Relaxed point defects in Al3SSeTe (P1)

Each is one defect in a periodic cell, named by the atoms that it adds and removes. Nearby atoms may have rearranged, and its site needn't be the most stable one. Unless it was free, the lattice is the bulk crystal's, which may come from another functional.

One interstitial Te atom (Al24S8Se8Te9, charge +3, atomic moments summing to 0.4 μB), loosely relaxed in r2SCAN+rVV10:
49
Lattice="0.0002 11.3905 -0.0006 5.5402 5.6946 -8.3812 -7.6051 5.6944 -8.286" pbc="T T T"
Al -2.798 21.03 -15.295
Se -2.024 18.976 -14.213
S -2.171 11.306 -13.827
Te -2.201 15.207 -13.727
Al -5.164 9.618 -11.557
Se -4.013 18.926 -11.359
Se 2.051 7.614 -10.997
Te -0.962 9.483 -10.717
S -4.262 11.501 -10.741
Se -1.01 13.307 -10.711
Te 2.261 15.226 -10.623
S 2.257 11.406 -10.548
Te -4.341 15.229 -10.521
S -1.03 17.116 -10.533
Al -5.549 17.483 -10.253
Al -2.242 7.464 -9.577
Al -2.223 11.5 -9.615
Al -5.551 13.063 -9.577
Al 1.429 9.513 -9.532
Al 4.314 11.517 -9.523
Al 1.092 13.117 -9.502
Al -1.878 15.246 -9.508
Al 1.061 17.291 -9.534
Te -6.286 7.614 -8.264
Al -2.29 11.378 -7.06
Al -5.5 13.016 -7.057
Al 0.996 6.027 -6.968
Al -2.296 7.409 -6.962
Al 1.389 9.46 -6.954
Al 4.354 11.435 -6.951
Al -1.942 15.288 -6.964
Al 1.094 13.003 -6.935
Al 4.354 7.355 -6.715
Al -5.628 5.97 -6.278
Al -5.354 9.261 -6.302
S -4.356 11.264 -6.034
Te 2.283 15.227 -5.987
S -1.057 5.736 -5.947
S 2.27 11.347 -5.909
Te -4.347 15.138 -5.884
Te -1.032 9.443 -5.839
Se -1.111 13.213 -5.772
Se 2.161 7.614 -5.565
Se -4.1 7.524 -5.241
Al -1.205 13.11 -3.199
Te -0.115 4.022 -2.864
S 0.005 11.242 -2.802
Se -0.1 7.623 -2.348
Al -0.855 9.686 -1.225

One interstitial Te atom (Al24S8Se8Te9, charge -1, atomic moments summing to 0.4 μB), loosely relaxed in r2SCAN+rVV10:
49
Lattice="0.0002 11.3905 -0.0006 5.5402 5.6946 -8.3812 -7.6051 5.6944 -8.286" pbc="T T T"
Al -2.779 20.886 -15.443
Al -3.168 12.877 -14.774
Se -1.953 18.861 -14.272
Te -1.929 15.125 -14.249
S -1.814 11.179 -14.081
Se 2.095 7.686 -11.095
Te -1.096 9.505 -10.88
Se -0.957 13.254 -10.878
Se -4.221 7.58 -10.842
S -4.314 11.362 -10.76
S 2.31 11.402 -10.794
Te -4.168 15.142 -10.764
Te 2.327 15.206 -10.823
S -0.939 17.068 -10.791
Al 1.289 9.582 -9.799
Al -2.102 7.344 -9.696
Al -5.16 9.498 -9.666
Al -2.267 11.543 -9.699
Al -5.436 13.076 -9.67
Al 1.183 13.109 -9.715
Al -1.786 15.223 -9.686
Al -5.515 17.204 -9.706
Al 1.123 17.303 -9.698
Al 3.754 8.345 -9.43
S 4.059 6.398 -8.495
Al 1.56 9.443 -7.218
Al 4.415 11.433 -7.226
Al 1.216 13.063 -7.162
Al -5.489 5.776 -7.097
Al 1.15 5.865 -7.114
Al -2.072 7.318 -7.14
Al -5.093 9.464 -7.091
Al -2.188 11.483 -7.139
Al -5.374 13.038 -7.102
Al -1.778 15.216 -7.135
S 2.38 11.323 -6.158
Te -0.915 9.431 -6.054
S -0.922 5.653 -6.019
S -4.219 11.327 -6.026
Se -0.923 13.24 -5.978
Te -4.17 15.136 -5.977
Te 2.395 15.166 -6.008
Se -4.196 7.521 -5.925
Se 2.196 7.605 -5.677
Te 0.182 11.282 -3.088
Te 0.057 3.736 -2.574
Se 0.04 7.544 -2.539
Al -1.132 5.783 -1.393
Al -0.753 9.599 -1.377

One interstitial Se atom (Al24S8Se9Te8, charge +2), loosely relaxed in r2SCAN+rVV10:
49
Lattice="0.0002 11.3905 -0.0006 5.5402 5.6946 -8.3812 -7.6051 5.6944 -8.286" pbc="T T T"
Se -2.077 18.986 -14.269
S -2.085 11.381 -14.243
Te -2.054 15.169 -14.235
S -0.805 17.136 -11.28
Te -4.543 15.158 -11.059
Se -4.458 7.578 -10.856
Te 2.264 15.188 -10.901
Se 2.254 7.588 -10.803
S -4.383 11.397 -10.761
S 2.234 11.401 -10.787
Te -1.055 9.501 -10.707
Se -1.062 13.303 -10.704
Al -2.055 15.435 -10.471
Al -2.18 7.242 -10.253
Al 1.414 9.564 -9.653
Al 4.274 11.5 -9.67
Al 1.186 13.131 -9.657
Al 0.999 17.189 -9.707
Al -5.244 9.574 -9.62
Al -2.405 11.542 -9.626
Al -5.475 13.096 -9.616
Al -5.627 17.16 -9.614
Se -2.627 16.957 -8.381
Al 1.009 5.793 -7.061
Al 4.419 7.362 -7.096
Al 1.42 9.56 -7.099
Al -2.366 11.529 -7.095
Al 4.273 11.512 -7.1
Al 1.199 13.125 -7.106
Al 4.63 15.278 -7.105
Al -5.622 5.767 -7.019
Al -5.217 9.567 -7.041
Al -5.454 13.097 -7.024
Al -2.158 7.233 -6.515
Al -2.023 15.443 -6.414
Se 2.26 7.576 -5.964
Te -1.018 9.488 -6.001
S 2.244 11.4 -5.974
Se -1.036 13.32 -6.046
S -4.328 11.391 -5.931
Te 2.283 15.185 -5.875
Se -4.41 7.578 -5.82
Te -4.461 15.165 -5.627
S -0.797 5.721 -5.5
Te -0.024 3.769 -2.472
Se -0.045 7.596 -2.423
S -0.055 11.395 -2.444
Al -1.128 1.681 -1.279
Al -0.92 9.589 -1.297

One interstitial Se atom (Al24S8Se9Te8, charge -2), loosely relaxed in r2SCAN+rVV10:
49
Lattice="0.0002 11.3905 -0.0006 5.5402 5.6946 -8.3812 -7.6051 5.6944 -8.286" pbc="T T T"
Al -2.767 20.897 -15.49
Al -3.173 12.883 -14.854
Se -1.979 18.853 -14.318
Te -1.9 15.092 -14.214
S -1.813 11.184 -14.119
Se 2.101 7.762 -10.999
Te -1.173 9.5 -10.976
Se -4.252 7.545 -10.813
S 2.3 11.406 -10.776
Se -0.947 13.254 -10.846
Te -4.144 15.127 -10.78
Te 2.34 15.243 -10.842
S -0.932 17.085 -10.75
S -4.324 11.373 -10.742
Al 1.156 9.626 -9.777
Al -2.105 7.374 -9.681
Al -5.199 9.5 -9.682
Al -2.268 11.515 -9.686
Al -5.462 13.088 -9.684
Al 1.215 13.133 -9.707
Al -1.777 15.229 -9.667
Al -5.57 17.152 -9.742
Al 1.157 17.342 -9.679
Al 3.699 8.534 -9.184
S 4.094 6.394 -8.568
Al 1.634 9.46 -7.294
Al 4.432 11.33 -7.276
Al 1.225 13.049 -7.159
Al -5.505 5.747 -7.137
Al 1.163 5.857 -7.109
Al -2.036 7.36 -7.119
Al -5.101 9.467 -7.112
Al -2.167 11.447 -7.114
Al -5.399 13.029 -7.117
Al -1.786 15.202 -7.114
S 2.408 11.323 -6.171
S -0.914 5.648 -6.024
Se -4.205 7.506 -5.976
Te -0.921 9.434 -5.977
S -4.225 11.326 -6.044
Se -0.911 13.232 -5.961
Te -4.189 15.116 -5.982
Te 2.412 15.148 -6.018
Se 2.207 7.61 -5.712
Se 0.258 11.199 -2.942
Te 0.042 3.657 -2.575
Se 0.027 7.554 -2.57
Al -1.11 5.743 -1.424
Al -0.715 9.667 -1.427

One interstitial Se atom (Al24S8Se9Te8, charge -4), loosely relaxed in r2SCAN+rVV10:
49
Lattice="0.0002 11.3905 -0.0006 5.5402 5.6946 -8.3812 -7.6051 5.6944 -8.286" pbc="T T T"
Al -2.753 20.98 -15.51
Se -1.977 18.985 -14.352
Te -1.9 15.185 -14.268
S -2.155 11.345 -14.072
Se -4.057 7.912 -11.176
Te 2.054 15.215 -10.881
Te -4.334 15.268 -10.944
Te -0.884 9.565 -10.795
Se -1.085 13.32 -10.757
Se 2.305 7.591 -10.716
S 2.295 11.431 -10.713
S -4.298 11.459 -10.747
S -1.069 17.132 -10.73
Al -2.254 7.537 -9.694
Al -5.122 9.496 -9.716
Al 4.352 11.421 -9.654
Al -5.361 13.189 -9.654
Al -2.016 15.322 -9.654
Al 1.439 9.591 -9.602
Al -2.293 11.478 -9.603
Al 1.075 13.109 -9.64
Al 0.944 17.275 -9.613
Al -6.169 16.005 -9.083
Se -5.573 6.801 -8.446
Al -2.337 7.868 -7.174
Al -4.594 9.56 -7.24
Al 0.967 5.86 -7.062
Al -2.272 11.348 -7.088
Al 4.393 11.445 -7.102
Al -5.363 13.221 -7.125
Al 1.146 13.195 -7.08
Al -1.905 15.375 -7.068
Al 4.528 7.402 -7.045
Al 1.472 9.612 -7.04
Al -5.512 6.015 -6.291
S -1.077 5.845 -6.057
S -4.263 11.514 -5.963
S 2.34 11.493 -6.02
Se -1.033 13.342 -6.014
Se 2.309 7.599 -5.948
Te 2.3 15.264 -5.944
Te -0.819 9.555 -5.78
Te -4.21 15.204 -5.73
Se -4.159 7.78 -5.438
Te -0.028 3.693 -2.503
Se -0.026 7.549 -2.388
S -0.165 11.187 -2.428
Al -1.156 9.486 -1.305
Al -0.99 1.564 -1.216

One interstitial Se atom (Al24S8Se9Te8, charge -1, atomic moments summing to 0.4 μB), loosely relaxed in r2SCAN+rVV10:
49
Lattice="0.0002 11.3905 -0.0006 5.5402 5.6946 -8.3812 -7.6051 5.6944 -8.286" pbc="T T T"
Al -2.763 20.901 -15.474
Al -3.158 12.87 -14.793
Se -1.959 18.87 -14.298
Te -1.929 15.115 -14.247
S -1.805 11.176 -14.087
Se 2.092 7.705 -11.089
Te -1.108 9.496 -10.886
Se -0.953 13.262 -10.875
Se -4.251 7.555 -10.835
S -4.307 11.358 -10.76
S 2.297 11.411 -10.794
Te -4.167 15.135 -10.773
Te 2.343 15.234 -10.837
S -0.943 17.074 -10.774
Al 1.266 9.593 -9.802
Al -2.119 7.345 -9.685
Al -5.17 9.496 -9.674
Al -2.262 11.543 -9.691
Al -5.437 13.071 -9.679
Al 1.192 13.135 -9.715
Al -1.786 15.224 -9.675
Al -5.575 17.171 -9.738
Al 1.126 17.319 -9.694
Al 3.741 8.379 -9.408
S 4.054 6.394 -8.51
Al 1.556 9.447 -7.217
Al 4.421 11.42 -7.237
Al 1.208 13.061 -7.159
Al -5.503 5.767 -7.129
Al 1.159 5.868 -7.112
Al -2.059 7.327 -7.127
Al -5.097 9.465 -7.101
Al -2.179 11.488 -7.122
Al -5.372 13.024 -7.11
Al -1.775 15.202 -7.116
S 2.386 11.326 -6.162
S -0.912 5.649 -6.019
Te -0.918 9.436 -6.028
S -4.218 11.318 -6.026
Te -4.185 15.133 -5.994
Te 2.41 15.155 -6.024
Se -4.205 7.514 -5.948
Se -0.913 13.236 -5.941
Se 2.212 7.61 -5.687
Se 0.232 11.22 -2.915
Te 0.05 3.713 -2.592
Se 0.037 7.556 -2.544
Al -1.135 5.777 -1.412
Al -0.714 9.659 -1.413

One interstitial S atom (Al24S9Se8Te8, charge +2), loosely relaxed in r2SCAN+rVV10:
49
Lattice="0.0002 11.3905 -0.0006 5.5402 5.6946 -8.3812 -7.6051 5.6944 -8.286" pbc="T T T"
S -2.081 11.383 -14.25
Se -2.143 18.97 -14.162
Te -2.193 15.169 -14.009
S -4.112 11.406 -11.166
Te -1.022 9.484 -10.856
Se 2.215 7.585 -10.765
S 2.207 11.379 -10.769
Se -1.035 13.276 -10.763
Te 2.226 15.147 -10.816
S -1.054 17.082 -10.751
Te -4.344 15.165 -10.656
Se -4.358 7.638 -10.575
Al -5.344 9.767 -10.227
Al -5.47 12.903 -10.126
Al 4.233 11.469 -9.655
Al -2.079 7.421 -9.606
Al 1.335 9.57 -9.627
Al -2.269 11.489 -9.649
Al 1.123 13.06 -9.617
Al -1.874 15.25 -9.608
Al -5.694 17.21 -9.576
Al 0.988 17.186 -9.629
S -5.862 11.33 -8.312
Al 0.988 5.804 -7.052
Al -2.066 7.424 -7.06
Al 4.395 7.382 -7.069
Al 4.24 11.476 -7.068
Al 1.132 13.061 -7.051
Al -1.867 15.253 -7.05
Al 4.634 15.263 -7.092
Al -5.668 5.817 -7.049
Al 1.343 9.575 -7.05
Al -2.26 11.488 -7.005
Al -5.323 9.787 -6.456
Al -5.449 12.916 -6.518
Se -4.338 7.657 -6.079
Te -4.311 15.17 -5.96
S -1.041 5.697 -5.918
Se 2.239 7.587 -5.926
S 2.237 11.383 -5.917
Se -1.024 13.276 -5.904
Te 2.268 15.163 -5.894
Te -1.001 9.484 -5.814
S -4.097 11.415 -5.483
Te -0.181 3.769 -2.652
Se -0.12 7.567 -2.508
S -0.062 11.386 -2.435
Al -1.161 1.682 -1.277
Al -0.928 9.566 -1.291

One interstitial S atom (Al24S9Se8Te8, charge -1, atomic moments summing to 0.4 μB), relaxed in r2SCAN+rVV10:
49
Lattice="0.0002 11.3905 -0.0006 5.5402 5.6946 -8.3812 -7.6051 5.6944 -8.286" pbc="T T T"
S -2.114 11.355 -14.194
Te -2.046 15.214 -14.165
Se -2.042 18.993 -14.249
Se -4.251 7.62 -10.907
Se 2.221 7.598 -10.879
Te -1.034 9.497 -10.778
Se -1.068 13.289 -10.772
Te -4.345 15.18 -10.816
Te 2.222 15.177 -10.814
S -4.338 11.407 -10.731
S 2.235 11.392 -10.714
S -1.033 17.091 -10.673
Al -5.609 17.289 -9.759
Al 4.293 11.517 -9.652
Al -2.203 7.412 -9.619
Al -5.21 9.522 -9.598
Al 1.375 9.521 -9.64
Al -2.325 11.516 -9.612
Al -5.442 13.088 -9.59
Al 1.09 13.094 -9.631
Al -1.97 15.258 -9.621
Al 1.043 17.253 -9.635
S -6.415 7.469 -8.313
Al 1.049 5.86 -7.056
Al 4.401 7.392 -7.083
Al 1.391 9.517 -7.059
Al 4.312 11.516 -7.083
Al 1.106 13.103 -7.067
Al 4.648 15.274 -7.089
Al -2.189 7.417 -7.043
Al -5.185 9.53 -7.022
Al -2.309 11.518 -7.035
Al -5.418 13.095 -7.009
Al -1.949 15.257 -7.047
Al -5.591 5.9 -6.867
S -1.017 5.705 -6.001
S 2.259 11.396 -6.005
Te -1 9.5 -5.894
S -4.308 11.407 -5.888
Se -1.038 13.293 -5.897
Te 2.264 15.186 -5.898
Se 2.243 7.595 -5.82
Te -4.296 15.196 -5.807
Se -4.227 7.618 -5.733
Te -0.039 3.825 -2.508
S -0.087 11.349 -2.481
Se -0.015 7.6 -2.42
Al -1.14 1.692 -1.267
Al -0.914 9.577 -1.283

Al in place of one Te atom (Al25S8Se8Te7, charge +1, atomic moments summing to 0.6 μB), relaxed in r2SCAN+rVV10:
48
Lattice="0.0002 11.3905 -0.0006 5.5402 5.6946 -8.3812 -7.6051 5.6944 -8.286" pbc="T T T"
Al -2.062 15.176 -16.057
Al -2.956 20.928 -15.31
S -2.042 11.4 -14.227
Se -2.044 18.938 -14.136
Se -4.322 7.545 -10.781
Se 2.195 7.589 -10.817
Te -1.054 9.483 -10.76
Se -1.047 13.303 -10.769
Te -4.306 15.176 -10.768
Te 2.258 15.183 -10.781
S -4.305 11.423 -10.678
S 2.196 11.396 -10.744
S -1.046 17.079 -10.67
Al 4.301 7.236 -9.684
Al 4.202 11.674 -9.689
Al -2.179 7.385 -9.564
Al -5.033 9.537 -9.618
Al 1.341 9.555 -9.614
Al -2.254 11.542 -9.567
Al -5.466 13.103 -9.564
Al 1.093 13.107 -9.592
Al -1.93 15.245 -9.568
Al -5.557 17.196 -9.561
Al 0.996 17.207 -9.585
Al 4.304 7.211 -7.111
Al 4.202 11.695 -7.113
Al -5.559 5.845 -6.979
Al 1.01 5.838 -7.004
Al -2.174 7.402 -6.982
Al -5.008 9.539 -7.04
Al 1.38 9.555 -7.037
Al -2.249 11.539 -6.986
Al -5.464 13.078 -6.985
Al 1.114 13.105 -7.01
Al -1.933 15.249 -6.991
S -1.027 5.692 -5.9
S -4.307 11.386 -5.896
S 2.271 11.388 -5.934
Se -4.331 7.602 -5.778
Se 2.289 7.615 -5.845
Te -1.001 9.495 -5.83
Se -1.016 13.308 -5.808
Te -4.323 15.182 -5.812
Te 2.266 15.196 -5.823
Se 0.003 7.61 -2.48
S 0.012 11.356 -2.387
Te -0.003 3.781 -2.235
Al -0.897 9.542 -1.234

Al in place of one Te atom (Al25S8Se8Te7, charge +3), relaxed in r2SCAN+rVV10:
48
Lattice="0.0002 11.3905 -0.0006 5.5402 5.6946 -8.3812 -7.6051 5.6944 -8.286" pbc="T T T"
S -2.095 11.402 -14.351
Se -2.098 18.974 -14.257
Te -2.054 15.19 -14.206
Se 2.226 7.595 -10.924
Te -1.065 9.487 -10.911
Te 2.256 15.167 -10.927
Se -4.327 7.511 -10.815
S -4.328 11.43 -10.757
S 2.231 11.382 -10.843
Se -1.097 13.308 -10.836
S -1.058 17.056 -10.736
Al -2.156 7.411 -9.656
Al -5.271 9.549 -9.689
Al 1.337 9.551 -9.716
Al -2.273 11.501 -9.661
Al 1.144 13.089 -9.712
Al 1.066 17.213 -9.704
Al -5.586 12.902 -9.596
Al -1.743 15.235 -9.608
Al -5.666 17.353 -9.596
Al -4.338 15.173 -8.59
Al 4.382 7.456 -7.162
Al 4.287 11.474 -7.169
Al 1.097 5.853 -7.117
Al -2.128 7.447 -7.09
Al -5.268 9.564 -7.092
Al 1.361 9.554 -7.129
Al -2.241 11.483 -7.087
Al 1.183 13.085 -7.135
Al 4.618 15.243 -7.144
Al -5.605 5.912 -6.918
Al -5.513 13.005 -6.916
Al -1.815 15.251 -6.943
S -0.979 5.733 -6.016
S -4.286 11.36 -5.977
S 2.277 11.378 -6.038
Se -4.289 7.629 -5.913
Se 2.283 7.625 -5.931
Te -0.99 9.495 -5.872
Se -0.987 13.258 -5.938
Te 2.28 15.184 -5.923
Te -4.296 15.186 -5.84
Te -0.019 3.789 -2.626
Se 0.03 7.612 -2.543
S 0.012 11.373 -2.428
Al -1.168 1.743 -1.369
Al -1.261 5.793 -1.383
Al -0.913 9.538 -1.345

Al in place of one Te atom (Al25S8Se8Te7, charge +5), relaxed in r2SCAN+rVV10:
48
Lattice="0.0002 11.3905 -0.0006 5.5402 5.6946 -8.3812 -7.6051 5.6944 -8.286" pbc="T T T"
Al -2.94 20.935 -15.227
Te -1.99 15.194 -14.199
S -2.086 11.408 -14.146
Se -2.089 18.957 -14.062
Se 2.304 7.534 -10.955
S 2.296 11.444 -10.873
Se -4.253 7.483 -10.81
Te -1.069 9.482 -10.795
Se -1.036 13.32 -10.81
Te 2.327 15.187 -10.758
S -4.278 11.395 -10.724
S -0.97 17.062 -10.686
Al 1.412 9.553 -9.917
Al 4.347 7.49 -9.676
Al 4.249 11.478 -9.677
Al -2.113 7.356 -9.562
Al -5.109 9.503 -9.604
Al -2.236 11.56 -9.588
Al 1.16 13.066 -9.642
Al 1.106 17.264 -9.604
Al -5.615 12.635 -9.382
Al -1.375 15.235 -9.415
Al -5.662 17.629 -9.348
Al 1.463 9.532 -7.374
Al 1.01 5.815 -6.982
Al -2.249 7.225 -6.971
Al 4.477 7.404 -7.004
Al -5.13 9.536 -6.984
Al 4.352 11.526 -7.019
Al -2.333 11.697 -7.005
Al 1.081 13.123 -7.014
Al -1.836 15.232 -6.872
Al -5.585 5.885 -6.789
Al -5.509 13.011 -6.831
Te -0.976 9.493 -6.177
Se 2.223 7.735 -5.868
S 2.161 11.254 -5.942
Te -4.296 15.161 -5.897
S -0.992 5.696 -5.816
S -4.273 11.359 -5.828
Te 2.276 15.178 -5.812
Se -4.281 7.615 -5.704
Se -0.999 13.271 -5.727
Al 0.876 9.729 -4.33
Te 0.058 3.799 -2.474
Se 0.16 7.699 -2.496
S 0.246 11.17 -2.441
Al -0.866 9.504 -1.134

Al in place of one Te atom (Al25S8Se8Te7, charge -1), relaxed in r2SCAN+rVV10:
48
Lattice="0.0002 11.3905 -0.0006 5.5402 5.6946 -8.3812 -7.6051 5.6944 -8.286" pbc="T T T"
S -2.094 11.395 -14.246
Te -2.055 15.193 -14.235
Se -2.085 18.994 -14.165
Se -4.34 7.584 -10.881
Se 2.247 7.614 -10.859
Se -1.03 13.259 -10.893
Te -1.06 9.477 -10.769
S -4.321 11.339 -10.778
Te 2.271 15.186 -10.768
S -0.991 17.11 -10.777
S 2.238 11.381 -10.745
Al -2.239 7.325 -9.663
Al 1.354 9.543 -9.667
Al -2.316 11.577 -9.659
Al 4.302 11.555 -9.687
Al 1.066 13.088 -9.661
Al -5.186 9.521 -9.623
Al -5.512 12.957 -9.619
Al -1.758 15.239 -9.648
Al 1.011 17.245 -9.65
Al -5.625 17.333 -9.598
Al -4.288 15.179 -9.307
Al 1.007 5.863 -7.079
Al -5.674 6.063 -7.062
Al -2.208 7.367 -7.074
Al 4.402 7.387 -7.11
Al 1.372 9.544 -7.097
Al -2.288 11.551 -7.067
Al 4.305 11.558 -7.115
Al -5.585 12.854 -7.082
Al 1.069 13.087 -7.088
Al -1.646 15.224 -7.112
Al 4.681 15.253 -7.106
Al -5.181 9.533 -7.034
Te -4.303 15.173 -6.344
S 2.261 11.388 -6.019
Te 2.264 15.187 -5.958
S -1.013 5.73 -5.939
Se 2.278 7.619 -5.89
Te -1.026 9.48 -5.949
S -4.279 11.353 -5.891
Se -4.28 7.611 -5.774
Se -1.024 13.247 -5.806
Te 0.001 3.796 -2.45
Se -0.028 7.59 -2.528
S -0.037 11.404 -2.438
Al -1.144 1.689 -1.303
Al -0.816 9.554 -1.304

Al in place of one Te atom (Al25S8Se8Te7, charge -3), loosely relaxed in r2SCAN+rVV10:
48
Lattice="0.0002 11.3905 -0.0006 5.5402 5.6946 -8.3812 -7.6051 5.6944 -8.286" pbc="T T T"
S -2.015 11.372 -14.287
Se -2.018 19.004 -14.235
Te -2.013 15.176 -14.055
Al -4.363 15.159 -11.335
Te -1.013 9.488 -10.773
Te 2.231 15.167 -10.826
Se -4.343 7.61 -10.67
Se 2.245 7.571 -10.671
S -4.32 11.379 -10.693
Se -1.048 13.288 -10.733
S -1.053 17.111 -10.734
S 2.261 11.367 -10.642
Al -2.369 15.29 -9.791
Al -5.223 13.405 -9.713
Al -5.376 16.854 -9.738
Al -2.171 7.379 -9.624
Al 1.341 9.546 -9.565
Al -5.197 9.596 -9.571
Al -2.303 11.533 -9.631
Al 4.327 11.514 -9.588
Al 1.081 13.101 -9.621
Al 0.918 17.144 -9.609
Al -1.938 15.295 -7.206
Al -5.533 5.774 -7.149
Al 0.965 5.773 -7.055
Al -2.285 11.505 -7.055
Al -5.401 13.108 -7.134
Al 1.118 13.129 -7.065
Al 4.639 15.26 -7.088
Al -2.14 7.406 -7.049
Al 4.447 7.416 -7.007
Al -5.222 9.57 -7.017
Al 1.366 9.562 -6.991
Al 4.339 11.499 -7.016
S 2.272 11.425 -5.953
S -1.054 5.696 -5.933
Se -4.301 7.576 -5.915
Se 2.247 7.569 -5.874
S -4.301 11.4 -5.924
Se -1.047 13.313 -5.94
Te -1.014 9.497 -5.813
Te -4.274 15.18 -5.826
Te 2.279 15.184 -5.839
Te -0.011 3.784 -2.425
Se -0.01 7.575 -2.349
S -0.03 11.401 -2.313
Al -0.9 9.559 -1.28
Al -1.095 1.689 -1.193

Al in place of one Te atom (Al25S8Se8Te7, charge +2, atomic moments summing to 0.3 μB), relaxed in r2SCAN+rVV10:
48
Lattice="0.0002 11.3905 -0.0006 5.5402 5.6946 -8.3812 -7.6051 5.6944 -8.286" pbc="T T T"
Al -2.043 15.157 -16.243
S -2.061 11.465 -14.221
Se -2.052 18.938 -14.183
Se -4.3 7.528 -10.788
Se 2.195 7.584 -10.804
Te -1.054 9.475 -10.783
Se -1.035 13.302 -10.763
Te -4.306 15.173 -10.787
Te 2.255 15.175 -10.801
S -4.287 11.427 -10.686
S 2.225 11.383 -10.66
S -1.039 17.073 -10.665
Al 4.309 7.231 -9.719
Al -4.994 9.53 -9.659
Al 4.276 11.532 -9.724
Al -2.159 7.381 -9.559
Al 1.312 9.529 -9.596
Al -2.231 11.535 -9.566
Al -5.421 13.108 -9.551
Al 1.089 13.134 -9.572
Al -1.934 15.244 -9.565
Al -5.548 17.186 -9.569
Al 0.998 17.184 -9.579
Al 4.251 7.238 -7.115
Al -4.988 9.578 -7.066
Al 4.217 11.646 -7.058
Al 0.987 5.828 -6.991
Al -5.572 5.859 -6.982
Al -2.181 7.416 -6.973
Al 1.332 9.539 -7.025
Al -2.238 11.537 -6.977
Al -5.429 13.105 -6.983
Al 1.099 13.142 -6.992
Al -1.951 15.258 -6.983
Al 4.614 15.303 -7.006
S -1.048 5.701 -5.885
S -4.308 11.396 -5.89
S 2.277 11.379 -5.949
Se -4.366 7.635 -5.795
Se 2.267 7.617 -5.833
Te -1.016 9.496 -5.785
Se -1.024 13.313 -5.793
Te -4.339 15.217 -5.784
Te 2.258 15.21 -5.777
Te 0.035 3.73 -2.363
Se -0.009 7.595 -2.371
S 0.014 11.337 -2.391
Al -0.933 9.573 -1.212

Al in place of one Te atom (Al25S8Se8Te7, charge +4, atomic moments summing to 0.4 μB), relaxed in r2SCAN+rVV10:
48
Lattice="0.0002 11.3905 -0.0006 5.5402 5.6946 -8.3812 -7.6051 5.6944 -8.286" pbc="T T T"
Al -2.945 20.937 -15.242
S -2.066 11.403 -14.177
Te -2.01 15.194 -14.183
Se -2.058 18.955 -14.11
Se 2.27 7.55 -10.922
Se -4.283 7.474 -10.772
Te -1.087 9.476 -10.839
S 2.271 11.435 -10.849
Se -1.076 13.313 -10.801
Te 2.323 15.173 -10.826
S -4.298 11.389 -10.692
S -1.01 17.066 -10.7
Al 1.367 9.556 -9.869
Al 4.249 11.468 -9.674
Al 1.151 13.09 -9.662
Al -2.118 7.384 -9.559
Al -5.18 9.503 -9.592
Al -2.24 11.517 -9.576
Al 1.089 17.226 -9.639
Al -5.613 12.673 -9.368
Al -1.448 15.241 -9.438
Al -5.705 17.599 -9.332
Al 1.43 9.52 -7.331
Al 4.489 7.403 -7.06
Al 4.359 11.521 -7.054
Al 1.121 13.13 -7.058
Al 1.038 5.796 -7.034
Al -2.178 7.287 -6.967
Al -5.163 9.536 -6.979
Al -2.281 11.631 -6.993
Al -1.873 15.239 -6.893
Al -5.553 5.849 -6.791
Al -5.45 13.043 -6.828
Te -0.932 9.506 -6.008
S 2.22 11.297 -6.021
S -0.969 5.685 -5.862
Se 2.274 7.664 -5.949
S -4.256 11.349 -5.845
Se -0.974 13.283 -5.787
Te -4.272 15.168 -5.787
Te 2.277 15.177 -5.813
Se -4.258 7.616 -5.744
Al 1.09 9.722 -4.187
Te 0.03 3.799 -2.502
Se 0.122 7.668 -2.439
S 0.108 11.312 -2.364
Al -1.185 1.773 -1.305
Al -0.901 9.531 -1.143

Al in place of one Te atom (Al25S8Se8Te7, charge -2, atomic moments summing to 0.2 μB), relaxed in r2SCAN+rVV10:
48
Lattice="0.0002 11.3905 -0.0006 5.5402 5.6946 -8.3812 -7.6051 5.6944 -8.286" pbc="T T T"
S -2.071 11.388 -14.256
Se -2.063 19.008 -14.189
Te -2.042 15.195 -14.148
Se -0.995 13.244 -10.861
Se -4.343 7.605 -10.817
Se 2.256 7.61 -10.789
Te -1.043 9.478 -10.758
S -4.323 11.319 -10.755
Te 2.264 15.18 -10.788
S -0.97 17.134 -10.771
S 2.255 11.364 -10.7
Al -4.307 15.164 -10.28
Al -2.215 7.337 -9.652
Al -2.313 11.572 -9.653
Al -5.462 13.032 -9.654
Al -1.872 15.254 -9.728
Al -5.185 9.533 -9.589
Al 1.353 9.542 -9.619
Al 4.31 11.523 -9.634
Al 1.092 13.082 -9.642
Al -5.589 17.225 -9.634
Al 1.008 17.222 -9.624
Al -1.836 15.241 -7.165
Al 0.994 5.841 -7.061
Al -5.607 5.914 -7.076
Al -2.189 7.373 -7.071
Al 4.417 7.412 -7.052
Al -2.296 11.544 -7.075
Al 4.317 11.533 -7.065
Al -5.497 13.01 -7.093
Al 1.086 13.097 -7.076
Al 4.667 15.261 -7.1
Al -5.199 9.539 -7.013
Al 1.376 9.546 -7.048
S -1.036 5.703 -5.961
S 2.26 11.398 -5.979
Te -4.299 15.184 -5.989
Se 2.264 7.604 -5.853
Te -1.033 9.49 -5.917
S -4.296 11.382 -5.917
Se -1.038 13.278 -5.873
Te 2.268 15.189 -5.925
Se -4.285 7.587 -5.82
Se -0.058 7.572 -2.474
Te 0.008 3.789 -2.437
S -0.068 11.425 -2.398
Al -0.841 9.56 -1.296
Al -1.132 1.712 -1.241
